Relaxed structures: Co3Pb on amorphous ZrO2

The learned potential PET-MAD made the oxide and the electrode by melting and quenching. DFT then relaxed the atoms toward forces of 0.1 eV/Å.

A periodic stack of oxide and electrode (Co57O84Pb19Zr42), relaxed in r2SCAN:
202
Lattice="10.5 0 0 0 10.5 0 0 0 26.9007" pbc="T T T"
Zr 1.706 2.347 0.073
Zr 1.675 8.004 0.059
Zr 9.389 0.175 0.236
O 0.094 9.105 0.331
Zr 7.173 2.788 0.562
O 3.021 3.9 0.614
Zr 9.508 5.417 0.584
O 0.706 6.393 0.945
O 3.379 6.408 0.973
O 2.989 1.055 1.098
O 5.478 9.501 1.086
O 0.49 3.791 1.199
O 6.011 6.944 1.324
O 0.389 1.219 1.481
O 2.754 8.954 1.458
O 5.702 1.591 1.621
O 5.657 4.223 1.563
O 8.165 9.17 1.672
O 8.269 1.327 1.804
O 8.381 4.082 1.762
Zr 2.031 5.108 1.97
O 8.836 6.531 2.243
Zr 4.314 7.836 2.259
Zr 6.745 10.386 2.537
Zr 1.958 0.168 2.582
Zr 6.999 5.708 2.703
Zr 9.858 2.519 2.814
Zr 5.018 2.936 3.163
O 0.461 9.142 3.306
O 3.195 4.11 3.361
O 2.546 6.709 3.42
Zr 9.112 8.23 3.356
O 3.528 1.537 3.616
O 5.158 6.421 3.608
O 5.405 9.047 3.636
O 0.235 4.21 3.706
O 1.025 1.56 3.93
O 6.688 4.013 3.929
O 2.947 9.584 3.984
O 5.984 1.185 4.171
O 7.974 9.721 4.203
O 7.518 7.071 4.291
O 9.016 1.713 4.534
O 10.452 6.977 4.886
Zr 1.645 8.21 4.865
Zr 4.301 0.166 5.041
Zr 3.762 5.666 4.975
Zr 2.47 2.845 5.111
O 4.526 3.631 5.286
Zr 5.918 7.823 5.287
Zr 10.463 5.012 5.478
O 3.668 7.673 5.609
Zr 7.466 0.696 5.739
Zr 0.083 0.946 5.811
O 2.066 4.941 5.774
O 8.577 4.699 5.937
Zr 6.653 4.162 5.955
O 1.043 9.683 6.007
O 5.592 5.951 6.144
O 5.889 9.762 6.135
O 3.122 1.279 6.163
O 0.698 2.82 6.227
O 6.744 2.321 6.619
O 9.027 0.364 6.872
Pb 9.209 3.435 8.739
Pb 3.712 4.454 8.977
Pb 7.56 6.794 8.976
Pb 0.809 6.12 9.292
Pb 4.281 7.6 9.281
Pb 1.019 9.233 9.385
Pb 2.765 1.423 9.696
Pb 8.615 0.493 9.864
Pb 6.321 2.9 9.961
Pb 5.564 10.108 10.705
Co 0.192 2.089 10.879
Co 1.762 3.998 10.918
Co 9.979 4.405 11.015
Co 7.719 5.079 11.042
Co 5.479 5.468 11.031
Co 9.349 6.788 11.179
Co 3.057 5.939 11.32
Co 7.213 7.85 11.445
Co 2.988 8.824 11.511
Co 9.319 9.112 11.53
Co 1.119 0.031 11.835
Co 4.173 3.282 11.77
Co 8.464 2.834 11.935
Co 0.838 7.957 11.995
Co 4.878 7.404 12.121
Co 2.098 2.236 12.323
Co 5.895 1.693 12.519
Co 0.735 5.741 12.462
Co 3.598 0.495 12.618
Co 7.652 10.309 12.694
Co 9.72 1.059 12.848
Co 6.662 3.863 12.961
Co 0.163 3.311 13.055
Co 8.97 5.186 13.055
Co 6.827 6.248 13.139
Co 4.625 5.106 13.194
Co 2.438 4.401 13.334
Co 2.719 6.954 13.372
Co 8.748 7.665 13.462
Co 6.414 8.615 13.587
Co 4.192 8.999 13.638
Co 1.94 9.27 13.663
Co 10.145 9.468 13.7
Co 3.832 2.41 14.034
Co 1.279 1.039 14.117
Co 7.794 1.683 14.093
Co 5.51 0.436 14.374
Co 0.552 7.315 14.486
Co 4.818 6.897 14.646
Co 0.312 4.924 14.746
Co 8.305 3.894 14.857
Co 5.918 2.783 15.027
Co 3.272 0.183 15.172
Co 10.117 2.499 15.164
Co 6.329 5.124 15.186
Co 7.46 9.895 15.227
Co 1.917 3.169 15.273
Co 8.914 6.163 15.262
Co 9.531 0.373 15.397
Co 4.109 4.353 15.397
Co 2.347 5.782 15.439
Co 6.987 7.435 15.522
Co 2.884 8.065 15.552
Co 9.267 8.455 15.827
Co 5.129 9.026 15.835
Co 0.995 9.512 15.773
Co 1.35 1.219 16.448
Pb 7.686 1.901 16.985
Pb 4.026 2.29 17.151
Pb 0.178 3.942 17.396
Pb 4.459 6.326 17.403
Pb 0.646 7.099 17.416
Pb 7.599 5.251 17.565
Pb 3.084 9.706 17.737
Pb 7.209 8.74 17.853
Pb 10 10.366 18.087
O 1.849 0.636 20.164
O 9.889 6.643 20.411
O 2.603 7.498 20.458
O 1.412 4.307 20.585
O 6.568 6.923 20.726
O 9.894 2.536 20.819
O 4.438 4.943 20.787
O 6.933 1.062 20.851
O 8.009 4.258 20.949
O 4.611 9.892 20.866
Zr 2.568 9.383 21.004
Zr 1.37 2.2 21.164
Zr 9.922 4.862 21.28
Zr 2.711 5.682 21.325
Zr 6.241 5.16 21.525
Zr 6 8.565 21.639
Zr 8.124 2.268 21.77
Zr 5.16 1.158 21.911
O 3.341 2.24 21.851
O 0.684 9.413 21.877
Zr 9.878 7.863 21.968
O 8.093 8.807 22.009
O 6.128 3.029 22.214
O 1.05 6.505 22.54
O 4.651 7.537 22.73
O 9.018 6.154 22.926
O 0.038 3.924 23.023
O 6.18 10.17 23.039
O 2.918 9.566 23.06
O 1.228 1.565 23.209
O 2.698 4.652 23.182
O 8.987 1 23.317
O 6.303 5.277 23.543
O 4.796 1.741 23.842
Zr 3.003 2.721 23.905
O 8.112 3.306 23.857
Zr 8.009 9.723 23.896
Zr 1.066 10.083 23.947
O 9.94 8.852 24.043
Zr 1.068 5.401 24.222
Zr 6.103 3.273 24.353
Zr 9.898 2.539 24.521
O 7.229 7.868 24.512
Zr 3.847 8.147 24.48
Zr 7.928 5.926 24.614
O 4.316 4.019 25.134
O 1.319 3.418 25.218
O 2.279 6.736 25.245
O 9.808 5.131 25.437
O 2.232 9.239 25.434
O 4.988 9.489 25.51
O 0.264 0.844 25.601
O 3.048 1.511 25.618
O 5.082 6.93 25.781
O 6.08 1.851 26.008
O 7.851 9.955 25.994
O 6.8 4.437 26.075
O 8.877 2.318 26.376
Zr 4.602 0.613 26.643
O 8.133 6.72 26.583
Zr 6.651 8.211 26.571
Zr 4.7 5.153 26.745

A periodic stack of oxide and electrode (Co57O84Pb19Zr42), relaxed in r2SCAN:
202
Lattice="10.5 0 0 0 10.5 0 0 0 27.6488" pbc="T T T"
Zr 6.688 8.074 0
Zr 8 1.46 0.405
Zr 4.081 10.094 0.407
O 0.223 5.018 0.463
Zr 3.674 2.987 0.554
O 7.369 10.025 0.709
O 5.893 6.189 0.784
O 7.064 3.278 1.1
Zr 9.748 6.574 1.055
O 1.788 2.325 1.22
O 5.014 8.513 1.304
O 2.181 9.786 1.252
O 9.657 2.474 1.355
O 4.629 1.147 1.746
O 2.516 7.063 1.669
O 8.018 7.782 1.747
O 10.184 10.408 1.651
O 4.087 4.393 1.94
Zr 4.361 6.732 2.188
O 8.693 5.244 2.373
Zr 8.408 9.601 2.472
O 7.722 1.231 2.567
Zr 0.755 1.536 2.715
Zr 8.169 3.295 2.872
O 10.37 7.371 2.937
Zr 1.713 8.467 2.914
Zr 5.738 0.896 3.568
O 3.616 8.289 3.658
O 6.67 9.625 3.674
O 10.003 2.735 3.836
O 6.142 2.993 3.822
O 1.324 10.392 3.826
O 2.487 2.534 3.885
Zr 4.015 3.99 3.94
O 5.235 5.875 3.991
O 2.639 5.447 4.143
Zr 8.956 6.264 4.149
O 9.223 9.742 4.375
O 8.166 4.323 4.724
O 4.158 0.402 4.796
O 7.642 7.339 5.184
O 1.443 8.131 5.227
O 10.35 5.613 5.384
O 6.825 1.034 5.533
Zr 3.601 9.004 5.57
O 4.391 3.034 5.738
Zr 7.533 9.609 5.669
Zr 2.743 1.744 5.76
Zr 10.152 3.415 5.771
Zr 1.877 5.956 5.813
Zr 5.728 6.61 5.794
Zr 0.314 9.959 5.753
O 0.587 1.526 5.925
Zr 6.781 3.182 5.944
O 5.611 8.721 6.151
O 1.615 3.977 6.317
O 3.689 6.929 6.279
O 2.359 10.29 6.528
O 6.202 4.957 6.702
O 8.573 2.958 6.849
O 9.169 9.643 6.861
Pb 2.793 2.524 8.931
Pb 0.278 5.406 9.26
Pb 4.758 10.091 9.257
Pb 7.53 7.662 9.419
Pb 1.623 8.846 9.377
Pb 6.528 2.344 9.596
Pb 4.336 6.631 9.79
Pb 10.103 0.733 10.151
Co 2.47 4.661 10.878
Co 7.64 10.394 11.042
Co 2.584 0.767 11.086
Co 1.022 2.905 11.051
Co 9.1 3.305 11.147
Co 10.142 7.53 11.102
Co 4.195 2.635 11.19
Co 8.437 5.678 11.152
Co 1.964 6.951 11.448
Co 5.844 8.692 11.589
Co 6.618 4.093 11.669
Co 3.474 9.082 11.678
Co 5.196 0.482 11.813
Co 6.359 6.373 11.855
Co 0.03 5.203 11.959
Co 4.349 4.893 12.12
Co 8.14 8.07 12.083
Co 1.19 9.234 12.131
Co 7.003 1.902 12.424
Co 1.012 1.061 12.767
Co 4.288 7.048 12.802
Co 9.588 9.767 12.795
Co 9.19 1.539 12.921
Co 2.707 3.231 13.03
Co 1.992 5.473 13.237
Co 7.031 9.985 13.2
Co 3.481 1.085 13.313
Co 0.376 3.255 13.263
Co 8.42 3.935 13.255
Co 5.17 3.133 13.36
Co 0.032 7.311 13.38
Co 8.306 6.276 13.571
Co 2.372 7.848 13.709
Co 4.442 9.331 13.821
Co 6.39 7.713 13.851
Co 6.181 5.239 14.031
Co 5.605 0.96 14.238
Co 2.039 10.063 14.315
Co 10.279 5.127 14.458
Co 8.505 8.66 14.539
Co 3.878 5.007 14.572
Co 10.254 0.413 14.91
Co 1.672 1.837 14.932
Co 6.961 2.836 14.883
Co 7.957 0.72 14.951
Co 9.59 2.745 15.086
Co 4.545 7.215 15.154
Co 0.401 8.673 15.241
Co 4.009 2.646 15.334
Co 1.775 4.092 15.274
Co 1.478 6.486 15.404
Co 8.155 4.745 15.53
Co 6.152 9.427 15.466
Co 3.821 0.352 15.743
Co 9.43 6.874 15.715
Co 2.785 8.519 15.969
Co 6.101 1.05 16.509
Pb 6.864 6.846 16.839
Pb 5.785 3.922 17.097
Pb 8.522 9.477 17.245
Pb 1.377 0.165 17.312
Pb 10.24 4.719 17.374
Pb 3.424 6.062 17.437
Pb 8.559 2.039 17.548
Pb 2.42 3.042 17.687
Pb 4.67 9.098 17.861
Pb 0.679 7.678 17.967
Pb 4.881 1.536 18.904
O 0.606 3.007 20.609
O 2.043 5.971 20.629
O 7.691 8.273 21.017
O 5.24 3.257 21.073
O 9.584 6.028 21.144
O 3.366 8.93 21.101
O 8.078 1.754 21.197
O 5.722 0.169 21.369
Zr 0.576 4.825 21.415
O 9.934 10.287 21.43
Zr 7.606 10.116 21.547
Zr 9.998 1.861 21.77
Zr 3.087 7.114 21.834
O 3.107 1.661 21.947
Zr 6.859 3.185 22.148
Zr 8.259 6.86 22.347
Zr 3.969 10.393 22.319
Zr 3.674 3.507 22.427
O 4.386 5.689 22.425
O 7.221 5.052 22.614
O 9.605 3.596 22.726
O 1.902 4.586 22.987
O 1.583 7.752 23.05
Zr 0.347 9.5 23.071
O 6.525 7.435 23.407
O 9.326 8.283 23.433
O 7.294 10.114 23.533
O 5.337 3.521 23.597
O 10.021 0.901 23.729
O 4.139 8.512 23.729
O 2.192 10.267 23.67
O 7.561 2.327 24.062
Zr 5.583 5.858 24.175
O 4.773 0.61 24.304
O 9.036 5.988 24.317
O 3.159 2.91 24.542
Zr 8.819 4.031 24.666
Zr 5.924 8.978 24.72
O 3.538 6.184 24.943
Zr 8.46 0.506 25.009
Zr 2.433 8.018 24.959
Zr 2.03 4.772 25.129
Zr 2.707 1.031 25.196
O 0.374 9.181 25.234
Zr 5.551 2.376 25.318
O 0.253 3.794 25.325
O 6.843 4.59 25.321
O 1.035 6.59 25.482
Zr 9.53 7.557 25.518
O 5.901 7.143 25.825
O 7.945 8.959 25.765
O 6.945 1.284 26.269
O 2.678 9.527 26.39
O 1.265 1.321 26.484
O 5.399 9.458 26.624
O 8.688 3.406 26.704
O 9.429 0.633 26.79
O 4.054 1.381 26.778
O 5.156 3.678 26.89
O 2.38 3.925 26.945
O 8.32 6.449 27.104
Zr 0.312 3.205 27.384
Zr 6.91 4.763 27.381
Zr 0.666 9.995 27.376
O 10.344 8.132 27.511

A periodic stack of oxide and electrode (Co57O84Pb19Zr42), relaxed in r2SCAN:
202
Lattice="10.5 0 0 0 10.5 0 0 0 27.2633" pbc="T T T"
O 0.208 0.983 0.048
Zr 7.595 2.51 0.033
O 8.879 4.206 0.023
O 3.455 3.516 0.091
O 0.369 6.669 0.073
Zr 6.406 6.231 0.224
Zr 2.197 5.482 0.259
O 4.379 6.476 0.363
O 6.724 8.296 0.381
O 5.574 1.955 0.517
O 8.062 0.594 0.589
Zr 1.686 2.275 0.6
O 6.433 4.296 0.873
O 1.058 4.077 1.349
O 2.306 7.342 1.268
O 9.201 8.998 1.289
O 8.209 6.413 1.45
O 3.124 1.19 1.631
Zr 4.759 3.658 1.682
Zr 5.046 0.371 1.853
Zr 9.709 0.563 1.913
O 4.259 8.939 1.879
O 8.548 2.548 2.038
Zr 9.132 4.71 2.074
Zr 0.389 7.784 2.096
O 3.287 5.016 2.39
O 0.824 1.834 2.483
Zr 7.517 8.129 2.49
O 0.842 9.81 2.527
O 5.909 6.603 2.571
Zr 3.818 7.085 2.746
O 0.207 5.892 2.77
O 6.668 10.031 2.855
O 5.315 2.303 2.954
Zr 2.172 0.571 3.507
O 7.545 4.514 3.534
Zr 1.412 4.12 3.577
O 9.252 7.931 3.604
O 2.047 7.807 3.723
O 9.227 0.734 3.929
O 9.989 3.703 3.876
O 4.196 0.235 3.998
O 2.72 2.565 4.106
Zr 8.261 2.647 4.248
O 6.834 8.003 4.504
Zr 6.221 5.824 4.59
O 4.265 6.753 4.695
Zr 4.602 2.332 5.001
Zr 6.32 9.978 5.006
O 6.595 1.513 5.094
O 5.26 4.157 5.168
O 1.845 5.149 5.171
O 1.462 0.195 5.513
Zr 2.159 7.064 5.564
Zr 8.823 7.641 5.566
Zr 9.894 0.446 5.84
O 7.743 6.011 5.873
O 8.28 9.655 5.931
O 9.196 2.203 6.037
O 0.223 7.527 6.049
O 5.046 9.84 6.47
O 3.709 1.779 6.757
O 2.926 8.259 7.067
Zr 3.172 10.292 7.076
Pb 4.202 5.105 7.8
Pb 6.433 1.106 8.499
Pb 0.999 4.991 8.634
Co 3.397 2.229 8.714
Pb 7.208 7.32 8.661
Co 4.23 7.962 8.707
Pb 10.048 9.33 8.741
Pb 10 2.069 9.106
Co 5.5 3.416 9.61
Co 1.81 0.606 9.748
Co 2.087 8.707 9.763
Co 4.004 10.336 9.819
Co 5.029 6.012 10.199
Co 2.691 6.523 10.171
Co 6.158 9.612 10.221
Co 3.417 4.171 10.303
Co 7.139 5.117 10.347
Co 7.737 2.861 10.479
Co 9.593 4.592 10.547
Co 0.226 6.832 10.815
Co 1.537 2.745 10.871
Co 3.84 1.856 11.018
Co 8.501 8.655 11.022
Co 8.556 0.563 11.07
Co 4.108 8.225 11.103
Co 6.121 1.394 11.269
Co 6.412 7.568 11.272
Co 0.26 9.191 11.302
Co 1.552 5.016 11.595
Co 8.5 6.393 11.716
Co 2.467 9.905 11.723
Co 5.516 3.85 11.858
Co 0.544 0.877 11.976
Co 9.597 2.643 12.004
Co 3.818 5.874 12.197
Co 7.906 4.171 12.432
Co 2.021 7.544 12.365
Co 6.894 9.855 12.373
Co 4.637 10.393 12.453
Co 3.21 3.534 12.574
Co 10.148 5.065 12.824
Co 6.194 5.886 12.851
Co 10.136 7.528 13.08
Co 9.167 9.88 13.052
Co 2.721 1.188 13.19
Co 5.248 8.185 13.226
Co 1.046 2.995 13.298
Co 7.657 7.893 13.376
Co 4.99 2.204 13.502
Co 0.913 9.635 13.726
Co 3.15 9.16 13.928
Co 1.984 5.133 13.982
Pb 7.49 1.383 14.134
Co 10.197 1.27 14.156
Co 4.532 4.625 14.215
Co 8.338 5.834 14.216
Co 3.653 6.879 14.281
Co 9.265 3.495 14.367
Co 6.756 4.018 14.423
Co 1.431 7.427 14.724
Co 3.011 2.964 14.917
Co 10.444 5.666 15.116
Co 1.68 1.054 15.262
Pb 4.444 0.254 15.624
Co 0.78 3.54 15.615
Pb 6.044 6.725 15.644
Pb 9.241 8.511 15.595
Pb 5.481 3.124 16.704
Pb 3.009 5.44 16.653
Pb 1.799 9.276 16.73
Pb 9.918 1.431 16.894
Pb 8.464 4.414 16.928
Pb 7.1 0.252 17.485
Pb 2.485 2.296 17.677
Pb 0.288 6.474 17.679
Pb 7.596 7.615 18.201
O 7.466 0.751 19.952
O 5.014 7.083 20.256
O 7.326 3.906 20.398
O 2.558 5.491 20.447
Zr 6.349 2.236 20.726
O 4.546 3.258 20.755
O 0.824 7.938 20.882
Zr 4.356 5.323 20.989
O 10.41 0.403 21.067
Zr 5.127 8.875 21.141
O 4.933 0.523 21.165
O 10.395 3.992 21.186
O 7.258 8.649 21.206
Zr 0.766 6.012 21.263
Zr 8.49 10.406 21.523
Zr 8.487 4.365 21.928
O 9.227 6.263 21.875
O 2.247 0.754 21.977
O 3.204 8.643 21.991
Zr 1.06 9.465 22.127
Zr 0.541 2.146 22.207
O 8.699 2.044 22.263
Zr 3.872 1.815 22.446
O 2.356 3.215 22.482
O 6.794 5.707 22.594
O 9.447 8.918 22.646
O 6.059 2.695 22.764
Zr 7.873 7.55 22.867
O 5.486 8.205 22.99
O 7.101 0.105 23.054
O 4.145 5.594 23.06
O 1.594 6.117 23.091
Zr 3.338 7.49 23.644
O 0.364 0.718 23.736
O 0.274 3.546 23.805
O 8.037 3.994 23.954
O 1.562 8.696 24.048
Zr 7.574 1.839 24.096
Zr 5.878 4.556 24.109
O 4.522 0.775 24.179
Zr 2.162 4.402 24.182
O 3.972 3.447 24.546
Zr 5.794 9.604 24.525
O 9.611 6.201 24.808
O 7.427 8.383 24.82
O 4.317 8.313 25.215
Zr 9.641 4.234 25.388
Zr 0.923 0.1 25.548
O 6.281 2.881 25.486
O 2.433 6.336 25.505
Zr 0.507 7.422 25.48
O 6.997 0.366 25.607
O 8.88 2.238 25.642
O 6.308 5.75 25.576
O 9.895 9.155 25.767
O 2.392 1.471 25.984
Zr 4.425 1.856 25.997
O 1.171 4.166 26.059
O 1.872 9.091 26.562
Zr 8.116 9.418 26.654
O 4.6 10.342 26.919
Zr 3.649 8.53 27.166

A periodic stack of oxide and electrode (Co57O84Pb19Zr42), relaxed in r2SCAN:
202
Lattice="10.5 0 0 0 10.5 0 0 0 27.3143" pbc="T T T"
O 2.144 0.18 0.201
Zr 6.528 5.446 0.32
Zr 3.304 7.214 0.297
Zr 8.418 8.874 0.312
O 4.472 8.976 0.262
Zr 9.498 3.905 0.434
O 8.117 2.129 0.53
O 0.726 2.589 0.637
Zr 5.977 2.041 0.93
O 1.524 8.059 0.864
O 0.381 5.118 1.05
O 6.931 7.664 1.081
O 10.105 10.306 1.066
O 4.827 6.143 1.216
O 9.464 7.702 1.539
O 2.772 3.849 1.561
O 7.433 10.134 1.621
O 5.792 3.921 1.652
O 8.046 5.167 1.752
O 4.782 0.761 1.914
Zr 1.575 9.721 2.037
Zr 5.56 9.258 2.148
Zr 0.684 6.62 2.309
Zr 8.963 1.073 2.365
O 9.49 3.094 2.533
O 2.835 6.693 2.463
Zr 4.043 4.886 2.748
Zr 1.221 3.101 2.789
O 7.059 1.9 2.946
O 0.794 0.972 3.016
Zr 7.986 7.126 2.983
O 3.464 9.382 2.991
Zr 7.384 3.897 3.348
O 5.984 7.81 3.497
O 1.334 4.924 3.616
O 0.993 8.511 3.584
O 3.157 2.763 3.754
O 9.83 6.492 3.771
O 5.466 4.088 4.022
Zr 3.988 0.916 4.065
O 5.863 10.307 4.092
O 8.985 0.728 4.331
O 7.49 5.672 4.37
Zr 3.048 7.635 4.494
O 8.326 8.426 4.506
O 3.772 5.712 4.662
O 0.551 2.842 4.996
O 2.436 0.344 5.122
Zr 0.508 0.778 5.145
Zr 7.056 1.215 5.143
O 7.754 3.209 5.297
Zr 10.102 7.783 5.431
O 5.056 1.89 5.528
Zr 6.36 8.602 5.529
Zr 0.981 4.782 5.638
O 1.49 6.907 5.625
O 4.352 8.415 5.704
Zr 4.382 3.901 5.766
O 0.002 9.599 6.098
Zr 7.632 5.229 6.338
O 9.713 5.63 6.343
O 7.034 10.266 6.458
O 2.561 4.155 6.626
O 7.118 7.105 6.656
O 5.807 4.514 6.932
Pb 2.742 0.721 8.717
Pb 10.052 1.435 8.722
Pb 9.383 8.169 8.682
Pb 5.782 2.029 9.204
Pb 1.049 4.554 9.475
Pb 4.829 5.68 9.571
Pb 2.262 7.954 9.602
Pb 8.189 5.26 9.752
Pb 5.905 8.67 10.042
Co 8.265 10.292 10.18
Co 1.373 2.204 10.852
Co 3.398 3.586 10.882
Co 10.335 9.12 11.047
Co 0.133 6.657 11.124
Co 3.77 1.265 11.213
Co 7.828 2.107 11.166
Co 1.752 10.394 11.155
Co 9.938 1.052 11.332
Co 8.432 7.712 11.268
Co 6.037 0.392 11.502
Co 2.519 5.853 11.486
Co 9.708 3.655 11.583
Co 5.537 2.684 11.847
Co 6.521 6.598 12.003
Co 7.117 4.361 12.096
Co 4.226 7.259 12.116
Co 3.771 9.569 12.133
Co 4.747 4.922 12.266
Co 1.533 3.93 12.442
Co 1.814 8.231 12.468
Co 8.98 5.791 12.646
Pb 8.178 9.878 12.794
Co 2.243 1.365 13
Co 0.936 6.101 13.245
Co 5.771 8.855 13.23
Co 0.353 10.291 13.176
Co 0.048 2.204 13.297
Co 3.732 3.099 13.325
Co 10.054 8.022 13.328
Co 4.626 0.786 13.483
Co 6.842 1.567 13.482
Co 8.443 3.166 13.567
Co 3.128 5.576 13.942
Co 7.686 7.39 13.944
Co 5.973 3.713 14.069
Co 2.439 9.855 14.24
Co 10.213 4.494 14.263
Co 5.524 6.123 14.257
Co 3.817 7.943 14.264
Co 9.023 0.892 14.727
Co 1.772 3.325 14.677
Co 7.826 5.139 14.763
Co 1.627 7.569 14.891
Co 9.703 6.623 15.133
Co 6.791 10.45 15.144
Co 0.915 1.025 15.236
Co 3.178 1.481 15.326
Co 0.166 9.318 15.377
Co 4.514 9.933 15.398
Co 5.412 1.918 15.547
Co 5.959 8.106 15.502
Co 3.929 3.932 15.568
Co 8.438 8.851 15.604
Co 10.024 2.802 15.71
Co 7.614 2.701 15.77
Co 1.355 5.329 15.751
Co 6.098 4.613 16.256
Pb 3.83 6.545 16.778
Pb 2.402 9.975 17.229
Pb 7.473 6.867 17.299
Pb 9.213 0.59 17.398
Pb 1.895 2.935 17.47
Pb 0.314 7.422 17.508
Pb 9.132 4.324 17.62
Pb 6.005 10.145 17.741
Pb 5.184 2.802 18.05
O 0.097 10.047 20.156
O 2.325 7.699 20.298
O 0.895 4.096 20.52
O 7.615 4.968 20.638
O 4.016 5.448 21.007
O 4.394 9.65 21.044
O 9.995 6.689 21.136
Zr 0.62 8.333 21.068
O 7.723 0.269 21.215
Zr 9.575 4.734 21.151
O 5.822 7.459 21.227
Zr 2.688 3.901 21.277
O 3.264 2.019 21.45
O 8.822 2.604 21.401
Zr 9.776 0.677 21.553
Zr 6.047 5.471 21.639
Zr 3.698 7.633 21.68
Zr 6.309 9.441 21.781
Zr 7.139 2.095 22.413
O 2.228 9.393 22.361
Zr 3.64 0.4 22.489
O 5.698 3.636 22.489
O 10.117 9.425 22.621
O 0.609 1.694 22.705
O 5.638 0.714 22.762
O 2.151 7.036 23.079
O 2.116 4.179 23.156
O 9.682 4.528 23.192
O 7.507 8.622 23.225
O 4.869 8.666 23.375
O 7.228 5.86 23.631
O 4.683 6.028 23.557
O 8.346 0.824 23.788
Zr 0.558 3.105 24.052
O 7.288 3.024 24.222
Zr 1.79 8.806 24.276
Zr 6.176 7.497 24.37
Zr 9.034 9.396 24.394
Zr 5.754 4.37 24.624
Zr 2.749 5.705 24.577
O 10.328 7.663 24.605
O 3.274 10.457 24.645
Zr 9.429 5.892 24.727
O 3.86 3.968 25.101
O 0.511 10.135 25.094
O 0.724 5.001 25.208
O 1.682 2.202 25.522
O 2.888 7.698 25.543
Zr 7.739 1.743 25.695
O 7.853 8.119 25.71
O 9.664 2.612 25.794
O 5.736 6.158 25.906
O 8.822 10.494 26.227
Zr 3.961 0.226 26.517
O 6.051 0.759 26.463
O 6.419 3.597 26.508
O 8.579 5.283 26.451
Zr 0.338 0.906 26.643
O 2.795 5.5 26.712
Zr 2.596 3.466 26.886
O 4.072 2.169 27.156
